Relaxed structures from a DFT study of the Σ29 (520)[001] symmetric tilt grain boundary in bcc W

They can include metastable forms and reference structures, such as a clean host or a free molecule. Learned potentials proposed many of the starting structures, and made any amorphous part.

One form of the boundary (W96), relaxed in r2SCAN:
96
Lattice="3.169 0 0 0 17.0655 0 0 0 28.9309" pbc="T T T"
W 2.651 16.153 0.053
W 1.07 11.161 0.408
W 2.649 6.167 0.558
W 1.06 1.136 0.862
W 2.651 13.215 1.315
W 1.064 8.234 1.514
W 2.642 3.216 1.688
W 1.059 15.248 2.161
W 2.643 10.286 2.468
W 1.061 5.29 2.581
W 2.643 0.236 2.933
W 1.064 12.324 3.391
W 2.653 7.343 3.529
W 1.058 2.321 3.703
W 2.658 14.376 4.301
W 1.063 9.407 4.506
W 2.65 4.428 4.576
W 1.099 16.43 5.073
W 2.617 11.441 5.513
W 1.067 6.443 5.567
W 2.607 1.494 5.711
W 1.04 13.447 6.4
W 1.131 3.518 6.491
W 2.707 8.446 6.471
W 0.704 0.285 7.581
W 2.397 5.495 7.708
W 0.811 10.467 7.701
W 2.214 15.235 8.185
W 0.399 3.328 8.859
W 1.989 8.304 8.94
W 0.518 13.205 9.061
W 2.122 1.202 9.557
W 0.518 6.241 9.883
W 2.132 11.194 9.994
W 0.546 16.153 10.34
W 2.084 4.181 10.798
W 0.506 9.169 10.942
W 2.128 14.125 11.171
W 0.524 2.065 11.636
W 2.093 7.095 11.907
W 0.531 12.077 12.061
W 2.115 0.01 12.431
W 0.516 5.032 12.83
W 2.111 10.024 12.99
W 0.535 15.02 13.254
W 2.102 2.967 13.693
W 0.516 7.969 13.932
W 2.109 12.963 14.113
W 0.518 0.912 14.518
W 2.099 5.905 14.874
W 0.52 10.899 15.023
W 2.109 15.929 15.328
W 0.518 3.851 15.781
W 2.105 8.832 15.979
W 0.527 13.849 16.153
W 2.11 1.818 16.626
W 0.526 6.779 16.934
W 2.108 11.776 17.047
W 0.526 16.829 17.398
W 2.105 4.742 17.857
W 0.516 9.723 17.994
W 2.111 14.744 18.169
W 0.511 2.689 18.766
W 2.106 7.658 18.972
W 0.519 12.637 19.042
W 2.07 0.635 19.539
W 0.552 5.625 19.979
W 2.102 10.622 20.033
W 0.562 15.572 20.176
W 2.129 3.618 20.866
W 0.462 8.619 20.936
W 2.038 13.548 20.956
W 2.465 16.781 22.046
W 2.358 6.598 22.166
W 0.772 11.57 22.174
W 0.955 1.83 22.65
W 2.77 13.738 23.324
W 1.18 8.762 23.405
W 2.651 3.861 23.527
W 1.047 15.864 24.023
W 2.651 10.825 24.349
W 1.037 5.872 24.46
W 2.623 0.912 24.806
W 1.085 12.885 25.264
W 2.663 7.897 25.407
W 1.041 2.94 25.636
W 2.645 15 26.101
W 1.076 9.971 26.372
W 2.638 4.988 26.527
W 1.054 17.056 26.896
W 2.653 12.034 27.296
W 1.058 7.042 27.455
W 2.634 2.045 27.719
W 1.067 14.098 28.158
W 2.653 9.097 28.398
W 1.06 4.102 28.578

One form of the boundary (W96), relaxed in r2SCAN:
96
Lattice="3.169 0 0 0 17.0655 0 0 0 28.8847" pbc="T T T"
W 2.811 13.632 0.335
W 1.232 8.636 0.559
W 2.83 3.621 0.831
W 1.237 15.677 1.212
W 2.808 10.694 1.484
W 1.247 5.698 1.694
W 2.835 0.671 2.065
W 1.214 12.738 2.385
W 2.829 7.758 2.596
W 1.248 2.744 2.889
W 2.811 14.792 3.309
W 1.225 9.8 3.523
W 2.841 4.818 3.714
W 1.32 16.871 4.126
W 2.758 11.833 4.47
W 1.261 6.9 4.625
W 2.777 1.894 4.978
W 1.021 13.807 5.374
W 2.854 8.905 5.602
W 1.289 3.977 5.743
W 1.193 10.892 6.508
W 2.805 5.974 6.57
W 0.346 16.963 6.579
W 1.998 14.973 7.427
W 0.165 2.767 7.701
W 1.579 7.97 7.79
W 0.299 12.846 8.137
W 1.892 0.789 8.595
W 0.455 5.824 8.963
W 1.996 10.78 9.062
W 0.352 15.788 9.478
W 1.932 3.729 9.75
W 0.324 8.745 9.996
W 1.936 13.716 10.277
W 0.33 1.67 10.662
W 1.943 6.689 10.928
W 0.353 11.673 11.13
W 1.924 16.674 11.519
W 0.348 4.602 11.826
W 1.933 9.612 12.043
W 0.345 14.607 12.361
W 1.93 2.553 12.707
W 0.344 7.555 12.964
W 1.928 12.551 13.207
W 0.338 0.494 13.584
W 1.943 5.492 13.866
W 0.344 10.498 14.089
W 1.926 15.501 14.43
W 0.358 3.434 14.778
W 1.937 8.429 15.001
W 0.339 13.445 15.273
W 1.932 1.388 15.655
W 0.361 6.371 15.926
W 1.922 11.367 16.136
W 0.334 16.394 16.507
W 1.955 4.327 16.827
W 0.34 9.308 17.039
W 1.921 14.321 17.332
W 0.358 2.273 17.751
W 1.944 7.265 17.965
W 0.328 12.248 18.156
W 1.849 0.195 18.568
W 0.411 5.232 18.912
W 1.908 10.165 19.067
W 0.392 15.172 19.421
W 2.148 3.258 19.817
W 0.315 8.161 20.044
W 1.88 13.089 20.185
W 2.823 0.102 21.021
W 1.976 6.173 20.951
W 0.364 11.091 21.012
W 1.171 2.093 21.869
W 3.004 14.299 22.143
W 1.59 9.096 22.233
W 2.87 4.219 22.58
W 1.277 16.276 23.037
W 2.714 11.241 23.405
W 1.173 6.286 23.504
W 2.817 1.278 23.92
W 1.237 13.336 24.192
W 2.845 8.32 24.438
W 1.233 3.35 24.719
W 2.839 15.395 25.104
W 1.226 10.377 25.37
W 2.816 5.393 25.573
W 1.245 0.392 25.961
W 2.821 12.464 26.269
W 1.236 7.453 26.486
W 2.824 2.459 26.803
W 1.239 14.513 27.149
W 2.825 9.511 27.406
W 1.241 4.515 27.649
W 2.831 16.571 28.026
W 1.226 11.574 28.308
W 2.825 6.568 28.531
W 1.243 1.565 28.872

One form of the boundary (W96), relaxed in r2SCAN:
96
Lattice="3.169 0 0 0 17.0655 0 0 0 28.9309" pbc="T T T"
W 2.635 15.02 0.338
W 1.058 10.023 0.602
W 2.653 5.031 0.761
W 1.055 0.01 1.161
W 2.639 12.077 1.53
W 1.076 7.094 1.685
W 2.646 2.065 1.956
W 1.042 14.125 2.421
W 2.663 9.168 2.65
W 1.085 4.181 2.793
W 2.623 16.153 3.251
W 1.038 11.193 3.597
W 2.651 6.241 3.708
W 1.047 1.202 4.035
W 2.652 13.204 4.53
W 2.771 3.327 4.733
W 1.18 8.304 4.652
W 0.955 15.235 5.407
W 0.771 5.495 5.884
W 2.358 10.468 5.891
W 2.466 0.285 6.011
W 2.038 3.518 7.101
W 0.461 8.446 7.121
W 2.129 13.447 7.191
W 0.562 1.494 7.881
W 2.102 6.443 8.024
W 0.552 11.441 8.078
W 2.069 16.43 8.518
W 0.518 4.429 9.015
W 2.106 9.408 9.085
W 0.511 14.377 9.291
W 2.11 2.321 9.889
W 0.516 7.343 10.063
W 2.104 12.324 10.2
W 0.525 0.237 10.659
W 2.108 5.29 11.01
W 0.526 10.287 11.124
W 2.11 15.248 11.431
W 0.526 3.217 11.904
W 2.104 8.234 12.078
W 0.517 13.215 12.276
W 2.109 1.137 12.73
W 0.519 6.167 13.034
W 2.098 11.161 13.183
W 0.517 16.153 13.539
W 2.109 4.102 13.944
W 0.515 9.097 14.125
W 2.101 14.098 14.364
W 0.534 2.046 14.803
W 2.111 7.042 15.068
W 0.516 12.034 15.227
W 2.114 17.056 15.626
W 0.53 4.989 15.996
W 2.093 9.971 16.151
W 0.523 15.001 16.421
W 2.127 2.941 16.886
W 0.506 7.897 17.116
W 2.084 12.885 17.259
W 0.546 0.913 17.717
W 2.131 5.872 18.063
W 0.518 10.825 18.174
W 2.122 15.864 18.5
W 0.517 3.861 18.996
W 1.989 8.762 19.117
W 0.398 13.738 19.199
W 2.214 1.83 19.872
W 2.398 11.57 20.349
W 0.811 6.598 20.356
W 0.703 16.781 20.477
W 2.708 8.619 21.586
W 1.131 13.547 21.567
W 1.04 3.618 21.657
W 2.607 15.571 22.346
W 2.617 5.625 22.544
W 1.067 10.622 22.49
W 1.1 0.635 22.984
W 2.651 12.637 23.481
W 1.063 7.658 23.551
W 2.658 2.689 23.757
W 1.059 14.744 24.354
W 2.653 9.722 24.529
W 1.065 4.741 24.666
W 2.644 16.829 25.125
W 1.061 11.775 25.476
W 2.643 6.779 25.589
W 1.059 1.817 25.896
W 2.643 13.849 26.369
W 1.065 8.832 26.543
W 2.652 3.851 26.742
W 1.06 15.929 27.195
W 2.65 10.899 27.499
W 1.071 5.904 27.649
W 2.652 0.912 28.004
W 1.06 12.963 28.41
W 2.654 7.968 28.59
W 1.068 2.967 28.83

One form of the boundary (W92), relaxed in r2SCAN:
92
Lattice="3.169 0 0 0 17.0655 0 0 0 27.7788" pbc="T T T"
W 1.869 2.648 0.021
W 0.265 14.719 0.319
W 1.857 9.705 0.511
W 0.283 4.709 0.863
W 1.862 16.78 1.213
W 0.267 11.763 1.439
W 1.864 6.768 1.703
W 0.28 1.764 2.088
W 1.851 13.835 2.353
W 0.277 8.818 2.579
W 1.868 3.824 2.928
W 0.272 15.894 3.281
W 1.849 10.88 3.473
W 0.285 5.885 3.771
W 1.872 0.874 4.158
W 0.254 12.946 4.394
W 1.861 7.936 4.639
W 0.304 2.97 5.001
W 1.839 15.002 5.322
W 0.271 9.967 5.506
W 1.844 5.026 5.835
W 0.288 0.004 6.266
W 1.841 12.049 6.396
W 0.315 7.031 6.721
W 2.015 2.154 7.003
W 0.194 14.074 7.399
W 1.84 9.063 7.575
W 3.135 4.564 8.159
W 0.329 11.112 8.327
W 1.721 16.044 8.3
W 1.256 2.579 9.354
W 3.032 7.512 9.381
W 1.618 13.097 9.522
W 2.914 0.53 10.107
W 1.39 5.541 10.282
W 2.739 10.687 10.678
W 1.269 15.563 10.961
W 2.913 3.516 11.285
W 1.296 8.537 11.415
W 2.91 13.559 11.846
W 1.313 1.435 12.175
W 2.915 6.47 12.359
W 1.28 11.503 12.68
W 2.892 16.468 13.043
W 1.33 4.413 13.287
W 2.882 9.407 13.523
W 1.3 14.417 13.91
W 2.904 2.347 14.208
W 1.312 7.361 14.4
W 2.886 12.356 14.753
W 1.307 0.285 15.102
W 2.902 5.302 15.328
W 1.305 10.297 15.593
W 2.889 15.301 15.978
W 1.318 3.231 16.242
W 2.892 8.247 16.469
W 1.301 13.242 16.818
W 2.897 1.172 17.17
W 1.32 6.186 17.362
W 2.884 11.181 17.66
W 1.297 16.191 18.048
W 2.915 4.12 18.284
W 1.308 9.13 18.528
W 2.865 14.096 18.89
W 1.33 2.063 19.211
W 2.898 7.098 19.396
W 1.325 12.04 19.725
W 2.881 17.061 20.155
W 1.328 5.017 20.285
W 2.854 10.035 20.61
W 1.154 14.911 20.892
W 2.975 2.992 21.288
W 1.329 8.003 21.464
W 0.034 12.502 22.049
W 1.448 1.021 22.189
W 2.84 5.954 22.216
W 1.913 14.486 23.244
W 0.137 9.554 23.271
W 1.551 3.969 23.411
W 0.255 16.535 23.996
W 1.779 11.525 24.172
W 0.43 6.378 24.568
W 1.9 1.502 24.85
W 0.256 13.55 25.174
W 1.873 8.528 25.305
W 0.259 3.507 25.735
W 1.856 15.631 26.064
W 0.254 10.596 26.249
W 1.889 5.563 26.57
W 0.277 0.597 26.932
W 1.839 12.652 27.176
W 0.287 7.659 27.412

The cleaved cell (W92), relaxed in r2SCAN:
92
Lattice="3.169 0 0 0 17.0655 0 0 0 40.7788" pbc="T T F"
W 1.286 2.588 7.046
W 2.866 7.583 7.301
W 1.286 12.611 7.597
W 2.868 0.665 7.788
W 1.284 5.67 8.019
W 2.87 10.677 8.298
W 1.281 15.655 8.621
W 2.869 3.56 8.883
W 1.285 8.574 9.14
W 2.867 13.579 9.441
W 1.285 1.489 9.819
W 2.868 6.486 10.074
W 1.284 11.496 10.362
W 2.871 16.489 10.655
W 1.286 4.423 10.952
W 2.865 9.436 11.218
W 1.28 14.439 11.546
W 2.871 2.369 11.861
W 1.286 7.381 12.104
W 2.865 12.395 12.399
W 1.28 0.317 12.74
W 2.868 5.322 13.007
W 1.286 10.333 13.278
W 2.864 15.338 13.614
W 1.29 3.257 13.901
W 2.867 8.275 14.151
W 1.28 13.279 14.467
W 2.87 1.198 14.82
W 1.291 6.209 15.04
W 2.862 11.215 15.326
W 1.275 16.221 15.693
W 2.888 4.141 15.947
W 1.281 9.16 16.204
W 2.842 14.128 16.539
W 1.304 2.086 16.868
W 2.873 7.121 17.064
W 1.301 12.076 17.376
W 2.858 0.021 17.808
W 1.305 5.036 17.956
W 2.814 10.065 18.288
W 1.128 14.938 18.546
W 2.95 3.014 18.949
W 1.308 8.016 19.123
W 0.067 12.498 19.721
W 1.416 1.041 19.837
W 2.82 5.978 19.891
W 0.155 9.55 20.942
W 1.935 14.479 20.885
W 1.538 3.992 21.075
W 0.281 16.523 21.642
W 1.803 11.518 21.833
W 0.454 6.375 22.242
W 1.942 1.499 22.486
W 0.281 13.54 22.824
W 1.895 8.522 22.976
W 0.286 3.508 23.399
W 1.884 15.622 23.708
W 0.28 10.586 23.914
W 1.912 5.559 24.243
W 0.305 0.592 24.569
W 1.867 12.64 24.832
W 0.31 7.652 25.089
W 1.894 2.645 25.45
W 0.295 14.707 25.736
W 1.884 9.695 25.961
W 0.305 4.706 26.311
W 1.888 16.77 26.624
W 0.294 11.753 26.879
W 1.89 6.766 27.167
W 0.3 1.76 27.498
W 1.887 13.817 27.771
W 0.305 8.811 28.04
W 1.89 3.822 28.379
W 0.3 15.874 28.673
W 1.884 10.863 28.919
W 0.306 5.866 29.232
W 1.89 0.863 29.559
W 0.3 12.916 29.827
W 1.884 7.916 30.125
W 0.302 2.922 30.416
W 1.887 14.978 30.703
W 0.3 9.981 30.961
W 1.888 5.005 31.338
W 0.301 0 31.637
W 1.885 12.052 31.897
W 0.305 7.081 32.158
W 1.885 2.102 32.479
W 0.301 14.163 32.759
W 1.887 9.157 32.992
W 0.301 4.036 33.181
W 1.889 16.076 33.477
W 0.3 11.08 33.733

The cleaved cell (W92), relaxed in r2SCAN:
92
Lattice="3.169 0 0 0 17.0655 0 0 0 40.7788" pbc="T T F"
W 2.838 11.861 6.902
W 2.838 4.806 7.481
W 1.256 9.96 7.646
W 2.839 14.91 8.072
W 1.254 2.87 8.229
W 2.838 7.881 8.477
W 1.252 12.872 8.75
W 2.836 0.795 9.054
W 1.254 5.777 9.306
W 2.838 10.777 9.674
W 1.253 15.78 9.923
W 2.836 3.694 10.251
W 1.256 8.705 10.501
W 2.839 13.717 10.875
W 1.252 1.629 11.096
W 2.841 6.648 11.398
W 1.257 11.67 11.713
W 2.835 16.655 12.018
W 1.256 4.591 12.274
W 2.84 9.604 12.578
W 1.252 14.612 12.902
W 2.838 2.527 13.167
W 1.259 7.548 13.441
W 2.843 12.554 13.79
W 1.243 0.478 14.07
W 2.84 5.478 14.321
W 1.262 10.5 14.638
W 2.828 15.492 14.978
W 1.251 3.411 15.215
W 2.846 8.437 15.493
W 1.252 13.448 15.857
W 2.826 1.357 16.133
W 1.266 6.355 16.359
W 2.852 11.389 16.715
W 1.228 16.383 17.03
W 2.845 4.293 17.256
W 1.264 9.315 17.542
W 2.826 14.33 17.955
W 1.241 2.254 18.177
W 2.859 7.239 18.373
W 1.335 12.254 18.778
W 2.774 0.222 19.122
W 1.276 5.155 19.282
W 2.801 10.165 19.624
W 1.029 15.309 20.022
W 2.871 3.15 20.255
W 1.31 8.084 20.399
W 1.206 1.166 21.163
W 2.817 6.081 21.226
W 0.35 12.17 21.23
W 2.009 14.167 22.08
W 0.166 9.313 22.339
W 1.59 4.082 22.445
W 0.318 16.283 22.801
W 1.896 11.285 23.244
W 0.47 6.235 23.611
W 2.015 1.283 23.721
W 0.361 13.349 24.134
W 1.938 8.333 24.388
W 0.333 3.316 24.656
W 1.949 15.419 24.94
W 0.335 10.395 25.303
W 1.95 5.368 25.581
W 0.366 0.394 25.795
W 1.933 12.459 26.165
W 0.356 7.456 26.462
W 1.947 2.445 26.712
W 0.357 14.53 27.02
W 1.937 9.511 27.343
W 0.352 4.499 27.618
W 1.942 16.581 27.876
W 0.349 11.573 28.221
W 1.941 6.565 28.51
W 0.353 1.556 28.766
W 1.94 13.633 29.073
W 0.354 8.612 29.392
W 1.943 3.606 29.667
W 0.354 15.681 29.952
W 1.938 10.667 30.292
W 0.356 5.666 30.545
W 1.945 0.671 30.817
W 0.351 12.743 31.117
W 1.936 7.748 31.484
W 0.354 2.749 31.741
W 1.94 14.817 32.038
W 0.351 9.831 32.319
W 1.94 4.839 32.601
W 0.357 16.928 32.882
W 1.938 11.919 33.145
W 0.352 6.766 33.319
W 1.943 1.771 33.597
W 0.353 13.852 33.877
